Relaxed structures: Pm-3m LaMg(100) on P4mm BaTiO3(100)

1 cell of LaMg(100) on 1 of BaTiO3(100), with [001] along [010]; the film is strained by +1.9% and +0.3% in the plane and −1.7% along its normal. The learned potential PET-MAD placed the film on the substrate, for up to three pairs of terminations. DFT then relaxed up to 6 Å on each side of the interface, with the rest of the substrate held and the rest of the film rigid, and the same atoms of each slab alone.

The interface (5 Ba, 3 La, 3 Mg, 15 O and 5 Ti atoms), relaxed in r2SCAN+rVV10:
31
Lattice="3.9762 0 0 0 4.0379 0 0 0 43.2" pbc="T T F"
Ba 0.01 0.02 6.9
O 1.981 1.968 6.855
Ti 2.004 2.074 8.748
O 3.968 1.98 8.766
O 1.986 3.969 8.758
Ba 0.004 0.014 10.806
O 1.986 1.972 10.795
O 0 1.974 12.766
Ti 1.988 2.087 12.766
O 1.988 3.953 12.766
Ba 0 0.013 14.754
O 1.988 1.974 14.754
O 0 1.974 16.742
Ti 1.988 2.087 16.742
O 1.988 3.953 16.742
Ba 0 0.013 18.73
O 1.988 1.974 18.73
Ti 1.987 2.022 20.676
O 1.988 3.995 20.747
O 0.001 1.989 20.759
Ba 0 4.019 22.637
O 1.989 1.988 22.781
Ti 1.988 2.003 24.679
O 0 1.999 24.918
O 1.988 4.012 24.866
La 3.976 4.021 26.456
Mg 1.988 1.998 28.596
La 0 4.016 30.612
Mg 1.988 1.996 32.562
La 3.969 4.007 34.505
Mg 1.982 1.988 36.444

The strained slab of Pm-3m LaMg(100) alone (3 La and 3 Mg atoms), relaxed in r2SCAN+rVV10:
6
Lattice="3.9762 0 0 0 4.0379 0 0 0 23.04" pbc="T T F"
La 0.004 4.014 6.61
Mg 1.992 1.994 8.491
La 0.004 4.013 10.43
Mg 1.992 1.994 12.387
La 3.974 4.005 14.33
Mg 1.987 1.986 16.269
